Relaxed crystal structures

SeF4 (P212121), relaxed in HSE06+D3:
{"group": "P2_12_12_1", "cell": {"a": 5.12, "b": 5.627, "c": 11.3}, "sites": [["Se", "4a", 0.1563, 0.0957, 0.1241], ["F", "4a", 0.0274, 0.8262, 0.1917], ["F", "4a", 0.0911, 0.9284, 0.7194], ["F", "4a", 0.1615, 0.6631, 0.5555], ["F", "4a", 0.2146, 0.0831, 0.5194]]}

TeF4 (P212121), relaxed in HSE06+D3:
{"group": "P2_12_12_1", "cell": {"a": 5.25, "b": 6.205, "c": 9.58}, "sites": [["Te", "4a", 0.1491, 0.0043, 0.3764], ["F", "4a", 0.0759, 0.7089, 0.2503], ["F", "4a", 0.0666, 0.1401, 0.956], ["F", "4a", 0.1414, 0.9623, 0.723], ["F", "4a", 0.2071, 0.7364, 0.9428]]}

Be(OH)2 (P212121), relaxed in HSE06+D3:
{"group": "P2_12_12_1", "cell": {"a": 4.459, "b": 4.599, "c": 6.911}, "sites": [["Be", "4a", 0.0405, 0.1947, 0.1266], ["O", "4a", 0.1582, 0.8979, 0.2255], ["O", "4a", 0.1754, 0.6113, 0.555], ["H", "4a", 0.1438, 0.0857, 0.784], ["H", "4a", 0.2265, 0.4082, 0.5756]]}

GeH4 (P212121), relaxed in HSE06+D3:
{"group": "P2_12_12_1", "cell": {"a": 4.475, "b": 7.258, "c": 8.041}, "sites": [["Ge", "4a", 0.1523, 0.0084, 0.357], ["H", "4a", 0.0373, 0.5432, 0.2977], ["H", "4a", 0.0486, 0.4398, 0.003], ["H", "4a", 0.1108, 0.1359, 0.818], ["H", "4a", 0.1967, 0.8124, 0.9092]]}

IOF3 (P212121), relaxed in HSE06+D3:
{"group": "P2_12_12_1", "cell": {"a": 5.192, "b": 5.513, "c": 11.07}, "sites": [["I", "4a", 0.1538, 0.07, 0.0914], ["O", "4a", 0.1949, 0.6725, 0.528], ["F", "4a", 0.0474, 0.2769, 0.2229], ["F", "4a", 0.068, 0.0114, 0.6883], ["F", "4a", 0.1855, 0.1285, 0.4703]]}

Rb2SnO2 (P212121), relaxed in HSE06+D3:
{"group": "P2_12_12_1", "cell": {"a": 5.648, "b": 7.369, "c": 10.972}, "sites": [["Rb", "4a", -0.0062, 0.1111, 0.4096], ["Rb", "4a", -0.0052, 0.6296, 0.7682], ["Sn", "4a", -0.0039, 0.6136, 0.4403], ["O", "4a", -0.0129, 0.4144, 0.5623], ["O", "4a", 0.1442, 0.8085, 0.5515]]}

KAsO3 (P212121), relaxed in HSE06+D3:
{"group": "P2_12_12_1", "cell": {"a": 4.546, "b": 5.873, "c": 12.694}, "sites": [["K", "4a", 0.2037, 0.1842, 0.1413], ["As", "4a", 0.154, 0.8086, 0.921], ["O", "4a", 0.2217, 0.2798, 0.5464], ["O", "4a", 0.2152, 0.0804, 0.907], ["O", "4a", 0.2247, 0.6195, 0.8306]]}

NO3Br (P212121), relaxed in HSE06+D3:
{"group": "P2_12_12_1", "cell": {"a": 4.208, "b": 6.839, "c": 11.664}, "sites": [["N", "4a", 0.1793, 0.0148, 0.47], ["Br", "4a", 0.2333, 0.0225, 0.2361], ["O", "4a", 0.0468, 0.0733, 0.5567], ["O", "4a", 0.049, 0.0957, 0.3755], ["O", "4a", 0.1065, 0.0971, 0.9629]]}

HIO3 (P212121), relaxed in HSE06+D3:
{"group": "P2_12_12_1", "cell": {"a": 5.541, "b": 5.737, "c": 7.685}, "sites": [["H", "4a", 0.2335, 0.1764, 0.3634], ["I", "4a", 0.2064, 0.5934, 0.3396], ["O", "4a", 0.0661, 0.9769, 0.2578], ["O", "4a", 0.097, 0.6666, 0.55], ["O", "4a", 0.1684, 0.6961, 0.915]]}

Zn(OH)2 (P212121), relaxed in HSE06+D3:
{"group": "P2_12_12_1", "cell": {"a": 4.794, "b": 5.052, "c": 8.501}, "sites": [["Zn", "4a", 0.0723, 0.1453, 0.1238], ["O", "4a", 0.1148, 0.6144, 0.5799], ["O", "4a", 0.18, 0.8155, 0.224], ["H", "4a", 0.0346, 0.138, 0.842], ["H", "4a", 0.253, 0.6769, 0.1542]]}
